Relaxed point defects in Li6CdGe3Te2S8 (C2)

Each is one defect in a periodic cell, named by the atoms that it adds and removes. Nearby atoms may have rearranged, and its site needn't be the most stable one. Unless it was free, the lattice is the bulk crystal's, which may come from another functional.

Ge in place of one Li atom (Cd3Ge10Li17S24Te6, charge +1), loosely relaxed in r2SCAN:
60
Lattice="6.1872 -8.6326 0.0012 6.1872 8.6326 0.0012 -0.0632 0 12.6009" pbc="T T T"
Ge 6.058 -3.073 0.066
S 4.619 1.064 0.406
S 4.309 -4.246 0.611
S 10.646 -1.303 0.625
Li 2.624 -2.623 1.281
Li 8.978 0.33 1.257
Ge 2.96 3.141 1.252
Te 6.855 -7.158 1.91
Te 6.676 4.176 1.9
Te 6.823 -1.457 1.976
Li 4.634 -5.481 2.619
Li 4.708 0.157 2.633
Li 4.676 6.042 2.611
S 3.026 -1.384 3.312
S 9.207 1.519 3.331
S 9.169 -4.178 3.419
Ge 1.321 -0.177 3.927
Ge 7.429 2.668 3.904
Ge 7.362 -3.023 3.983
S 5.61 -4.287 4.446
S 5.625 1.463 4.408
S 5.668 7.297 4.381
Li 3.657 -2.96 5.05
Li 9.861 -0.066 5.036
Li 3.714 2.798 5.086
S 8.054 4.065 5.528
S 8.064 -1.66 5.596
S 1.915 1.206 5.559
Cd 6.145 -5.973 6.342
Cd 6.122 -0.171 6.339
Cd 6.162 5.596 6.291
S 4.218 -1.702 7.05
S 4.228 4.105 7.044
S 10.396 1.165 7.058
Li 8.604 2.792 7.545
Li 8.611 -2.953 7.587
Li 2.43 -0.102 7.553
S 6.665 -4.289 8.201
S 6.639 1.5 8.212
S 6.667 7.231 8.203
Ge 4.843 -3.103 8.678
Ge 11.041 -0.213 8.692
Ge 4.824 2.697 8.674
S 3.074 -4.258 9.246
S 3.045 1.54 9.208
S 9.299 -1.39 9.301
Li 7.652 -5.501 10.016
Li 7.668 0.228 9.984
Li 7.591 5.934 10.009
Te 5.526 -7.203 10.631
Te 5.53 -1.503 10.627
Te 5.45 4.218 10.715
Li 3.348 0.187 11.145
Li 9.582 3.209 11.308
Li 9.561 -2.526 11.413
S 1.749 -1.392 11.999
S 8.044 1.492 11.969
S 7.841 -4.224 12.107
Ge 6.185 2.471 12.533
Ge 6.173 8.4 12.524

Ge in place of one Cd atom (Cd2Ge10Li18S24Te6, charge +2), loosely relaxed in r2SCAN:
60
Lattice="6.1872 -8.6326 0.0012 6.1872 8.6326 0.0012 -0.0632 0 12.6009" pbc="T T T"
Ge 6.185 -3.227 0.004
Ge 6.188 2.587 0.003
Ge 6.187 8.341 0.007
S 10.563 -1.397 0.531
S 4.403 1.443 0.545
S 4.356 -4.27 0.611
Li 2.807 3.141 1.209
Li 8.896 0.226 1.302
Li 2.778 -2.517 1.383
Te 6.76 -7.19 1.915
Te 6.781 4.267 1.941
Te 6.679 -1.586 2.026
Li 4.574 -5.625 2.588
Li 4.602 0.301 2.604
Li 4.65 5.988 2.562
S 9.229 -4.303 3.335
S 9.139 1.458 3.361
S 2.954 -1.184 3.543
Ge 1.091 -0.114 3.91
Ge 7.393 2.662 3.902
Ge 7.509 -3.138 3.953
S 5.598 1.451 4.427
S 5.548 7.267 4.44
S 5.647 -4.487 4.572
Li 3.592 -3 5.04
Li 9.793 -0.074 5.049
Li 3.725 2.836 5.087
S 8.042 4.059 5.529
S 8.063 -1.765 5.603
S 1.669 1.41 5.654
Ge 6.155 -5.874 6.304
Cd 6.153 -0.201 6.304
Cd 6.154 5.574 6.305
S 10.64 1.41 6.95
S 4.242 -1.764 7.002
S 4.263 4.059 7.075
Li 8.581 2.834 7.516
Li 8.716 -2.997 7.564
Li 2.514 -0.072 7.556
S 6.663 -4.483 8.036
S 6.708 1.452 8.179
S 6.761 7.268 8.169
Ge 4.796 -3.138 8.651
Ge 11.218 -0.111 8.693
Ge 4.913 2.664 8.702
S 9.355 -1.18 9.062
S 3.167 1.461 9.244
S 3.078 -4.305 9.269
Li 7.732 -5.624 10.015
Li 7.701 0.299 10
Li 7.658 5.986 10.044
Te 5.625 -1.586 10.581
Te 5.548 -7.193 10.695
Te 5.526 4.266 10.666
Li 9.528 -2.513 11.219
Li 3.408 0.228 11.302
Li 9.501 3.138 11.392
S 7.949 -4.267 11.99
S 1.745 -1.396 12.073
S 7.908 1.442 12.058

Ge in place of one Cd atom (Cd2Ge10Li18S24Te6, charge +1, atomic moments summing to 0.7 μB), loosely relaxed in r2SCAN:
60
Lattice="6.1872 -8.6326 0.0012 6.1872 8.6326 0.0012 -0.0632 0 12.6009" pbc="T T T"
Ge 6.203 8.34 0.023
S 4.366 -4.224 0.597
S 10.588 -1.396 0.586
S 4.404 1.478 0.556
Li 2.795 3.168 1.241
Li 8.971 0.293 1.271
Li 2.781 -2.519 1.368
Te 6.784 -7.197 1.928
Te 6.786 -1.471 1.904
Te 6.815 4.269 1.937
Li 4.628 -5.543 2.578
Li 4.662 0.273 2.586
Li 4.706 5.993 2.594
S 9.247 -4.233 3.319
S 9.204 1.497 3.362
S 2.995 -1.22 3.476
Ge 7.516 -3.028 3.874
Ge 1.164 -0.115 3.942
Ge 7.436 2.673 3.909
S 5.69 -4.271 4.39
S 5.62 1.481 4.411
S 5.61 7.254 4.446
Li 3.646 -2.972 5.018
Li 9.839 -0.079 5.059
Li 3.677 2.833 5.053
S 8.087 4.053 5.549
S 8.082 -1.698 5.57
S 1.696 1.366 5.646
Ge 5.984 -5.906 6.211
Cd 6.14 -0.194 6.29
Cd 6.174 5.553 6.321
S 4.216 -1.732 7.014
S 10.474 1.177 7.099
S 4.253 4.048 7.06
Li 8.65 -3.014 7.536
Li 8.593 2.777 7.547
Li 2.437 -0.074 7.576
S 6.627 -4.452 8.022
S 6.678 1.445 8.196
S 6.707 7.206 8.227
Ge 4.823 -3.14 8.63
Ge 4.882 2.663 8.703
Ge 11.091 -0.254 8.761
S 9.286 -1.393 9.245
S 3.091 -4.301 9.256
S 3.127 1.481 9.265
Li 7.652 -5.596 9.972
Li 7.677 0.232 10.008
Li 7.677 5.962 10.057
Te 5.565 -1.561 10.583
Te 5.516 -7.252 10.697
Te 5.525 4.268 10.669
Li 9.544 -2.612 11.346
Li 3.4 0.251 11.322
Li 9.542 3.158 11.373
S 7.905 -4.308 11.993
S 7.926 1.472 12.028
S 1.761 -1.394 12.072
Ge 6.125 -3.176 12.584
Ge 6.136 2.599 12.598

Cd in place of one Li atom (Cd7Ge18Li35S48Te12, charge +1), relaxed in r2SCAN:
120
Lattice="12.3744 5.7551 0.0024 -6.124 2.8775 -12.6021 -6.1872 14.3877 -0.0012" pbc="T T T"
S -1.729 10.142 -12.03
S -7.926 13.005 -12.029
S 4.447 13.011 -12.034
S -1.74 15.883 -12.029
S -7.889 18.71 -12.032
S -1.752 21.627 -12.033
Cd -3.494 5.958 -11.292
Li 2.818 8.929 -11.331
Li -3.325 11.836 -11.335
Li -9.555 14.663 -11.327
Li 2.813 14.694 -11.327
Li -3.347 17.561 -11.325
Te 0.662 7.172 -10.651
Te -5.494 10.064 -10.675
Te 0.677 12.924 -10.669
Te -5.488 15.787 -10.677
Te 0.677 18.67 -10.672
Te -5.681 4.236 -10.621
Li -1.421 8.923 -10.018
Li -7.656 11.757 -10.009
Li 4.635 11.802 -9.989
Li -1.456 14.627 -10.012
Li -7.588 17.455 -9.984
Li -1.444 20.366 -10.013
S 3.081 10.142 -9.253
S -9.275 15.915 -9.268
S 3.102 15.904 -9.253
S -3.088 18.784 -9.254
S -3.053 7.319 -9.203
S -3.084 13.025 -9.249
Ge 1.336 5.556 -8.684
Ge -4.895 8.471 -8.683
Ge 1.323 11.323 -8.691
Ge -4.852 14.19 -8.691
Ge 1.332 17.07 -8.697
Ge 7.522 8.412 -8.649
S -0.475 4.354 -8.197
S 5.709 7.223 -8.184
S -0.48 10.118 -8.185
S -6.662 12.989 -8.201
S 5.715 12.975 -8.201
S -0.474 15.867 -8.201
Li 3.748 8.548 -7.557
Li -2.433 11.435 -7.555
Li -8.622 14.299 -7.571
Li 3.746 14.307 -7.557
Li -2.431 17.175 -7.565
Li -2.407 5.649 -7.519
S -4.227 4.075 -7.05
S 1.964 18.451 -7.054
S 1.957 6.942 -7.047
S -4.233 9.822 -7.046
S 1.963 12.696 -7.049
S -4.225 15.573 -7.049
Cd 0.04 8.451 -6.292
Cd -6.173 11.336 -6.292
Cd 6.214 11.323 -6.269
Cd 0.033 14.201 -6.307
Cd -6.156 17.064 -6.304
Cd 0.035 19.934 -6.282
S 4.287 9.821 -5.554
S -1.896 12.703 -5.55
S -8.092 15.572 -5.56
S 4.289 15.574 -5.551
S -1.894 6.95 -5.546
S -1.906 18.444 -5.547
Li 2.497 5.669 -5.039
Li 8.683 8.545 -5.032
Li -3.689 8.551 -5.027
Li 2.497 11.431 -5.034
Li -3.692 14.297 -5.043
Li 2.494 17.179 -5.044
S 0.534 4.355 -4.41
S 6.725 7.233 -4.4
S 0.539 10.116 -4.398
S -5.654 12.993 -4.395
S 6.729 12.997 -4.396
S 0.536 15.864 -4.398
Ge -1.273 5.557 -3.911
Ge 4.922 8.445 -3.907
Ge -1.269 11.32 -3.91
Ge -7.469 14.189 -3.918
Ge 4.918 14.199 -3.902
Ge -1.274 17.059 -3.911
S 3.149 7.28 -3.36
S -3.041 4.397 -3.35
S -3.039 10.159 -3.348
S 3.154 13.03 -3.344
S -3.04 15.893 -3.341
S 3.139 18.783 -3.349
Li 1.496 3.08 -2.629
Li 7.701 5.998 -2.584
Li 1.53 8.883 -2.592
Li -4.676 11.743 -2.583
Li 7.7 11.75 -2.584
Li 1.52 14.623 -2.59
Te -0.637 1.412 -1.936
Te 5.55 4.291 -1.933
Te -0.623 7.187 -1.948
Te 5.572 10.046 -1.932
Te -0.6 12.914 -1.932
Te 5.567 15.797 -1.925
Li 3.455 6.116 -1.291
Li -2.79 8.944 -1.269
Li 9.587 8.934 -1.276
Li 3.415 11.806 -1.27
Li -2.753 14.638 -1.312
Li 3.414 17.548 -1.284
S 1.783 4.446 -0.648
S 7.988 7.252 -0.569
S 1.795 10.123 -0.57
S -4.386 13.015 -0.561
S 7.981 13.009 -0.571
S 1.783 15.883 -0.563
Ge -0.046 5.542 0
Ge 6.197 8.377 -0.002
Ge -0.002 11.236 0.001
Ge 6.181 14.118 0.001
Ge 0.023 17.043 -0.004
Ge 6.16 19.847 -0.042

Li in place of one Cd atom (Cd5Ge18Li37S48Te12, charge -1), relaxed in r2SCAN:
120
Lattice="12.3744 5.7551 0.0024 -6.124 2.8775 -12.6021 -6.1872 14.3877 -0.0012" pbc="T T T"
Ge -6.121 8.358 -12.593
Ge -6.127 19.874 -12.598
Ge 0.07 22.753 -12.587
S -1.731 10.122 -12.024
S -7.927 12.997 -12.034
S 4.462 12.992 -12.013
S -1.736 15.877 -12.028
S -7.925 18.759 -12.025
S -1.732 21.635 -12.026
Li -3.37 6.044 -11.316
Li 2.843 8.932 -11.328
Li -3.362 11.792 -11.335
Li -9.548 14.678 -11.334
Li 2.834 14.673 -11.333
Li -3.354 17.553 -11.334
Te -5.506 4.268 -10.657
Te 0.683 7.164 -10.671
Te -5.494 10.028 -10.671
Te 0.682 12.91 -10.674
Te -5.514 15.789 -10.679
Te 0.683 18.659 -10.673
Li -1.453 8.867 -10.007
Li -7.625 11.723 -10.022
Li 4.771 11.767 -9.959
Li -1.441 14.612 -10.017
Li -7.65 17.49 -10.007
Li -1.446 20.367 -10.014
S -3.076 7.276 -9.257
S 3.111 10.144 -9.257
S -3.088 13.026 -9.26
S -9.27 15.881 -9.265
S -3.093 18.772 -9.257
S 3.107 15.89 -9.25
Ge 1.33 5.559 -8.692
Ge -4.879 8.397 -8.681
Ge 1.349 11.312 -8.693
Ge -4.862 14.186 -8.701
Ge 1.341 17.063 -8.693
Ge 7.546 8.441 -8.649
S -0.485 4.361 -8.201
S 5.727 7.209 -8.215
S -0.464 10.109 -8.199
S -6.662 12.975 -8.201
S -0.47 15.857 -8.2
S 5.757 12.944 -8.139
Li -2.501 5.639 -7.559
Li -2.432 11.416 -7.568
Li -8.622 14.295 -7.566
Li 3.821 14.272 -7.56
Li -2.435 17.169 -7.565
Li 3.803 8.567 -7.528
S 1.972 6.939 -7.054
S -4.216 9.816 -7.065
S -4.242 15.57 -7.054
S -4.288 4.073 -7.043
S 1.975 12.69 -7.047
S 1.961 18.439 -7.042
Cd 0.038 8.437 -6.298
Cd -6.155 11.286 -6.305
Li 6.222 11.309 -6.299
Cd 0.048 14.185 -6.303
Cd -6.182 17.075 -6.307
Cd 0.035 19.965 -6.302
S -1.898 6.939 -5.556
S 4.357 9.83 -5.557
S -1.895 12.694 -5.554
S -1.895 18.44 -5.556
S -8.102 15.568 -5.547
S 4.284 15.57 -5.538
Li 8.636 8.568 -5.064
Li 2.495 5.667 -5.034
Li -3.749 8.516 -5.045
Li 2.568 11.391 -5.039
Li -3.695 14.296 -5.041
Li 2.502 17.168 -5.03
S 6.688 12.945 -4.458
S 0.531 4.35 -4.405
S 6.712 7.208 -4.384
S 0.547 10.114 -4.405
S -5.655 12.979 -4.408
S 0.534 15.856 -4.396
Ge -1.279 5.559 -3.91
Ge 4.893 8.442 -3.949
Ge -1.269 11.305 -3.912
Ge -7.459 14.187 -3.906
Ge 4.949 14.154 -3.92
Ge -1.272 17.065 -3.906
S -3.04 10.139 -3.356
S -3.039 4.391 -3.34
S 3.149 7.249 -3.334
S 3.147 13.031 -3.343
S -3.04 15.898 -3.344
S 3.151 18.772 -3.336
Li 1.506 3.108 -2.589
Li 7.702 5.986 -2.583
Li 1.519 8.852 -2.596
Li -4.686 11.728 -2.588
Li 7.671 11.766 -2.638
Li 1.522 14.614 -2.584
Te -0.618 1.401 -1.928
Te 5.566 4.282 -1.928
Te -0.614 7.152 -1.928
Te 5.575 10.022 -1.943
Te -0.623 12.911 -1.933
Te 5.56 15.787 -1.928
Li 3.415 6.048 -1.263
Li -2.774 8.913 -1.28
Li 9.603 8.932 -1.261
Li 3.436 11.795 -1.284
Li -2.771 14.678 -1.265
Li 3.431 17.55 -1.263
S 1.799 4.365 -0.573
S 7.986 7.244 -0.569
S 1.798 10.126 -0.578
S -4.389 13 -0.578
S 7.98 12.989 -0.581
S 1.795 15.882 -0.569
Ge 6.185 8.364 -0.01
Ge -0.004 11.232 -0.007
Ge 6.187 14.112 -0.009
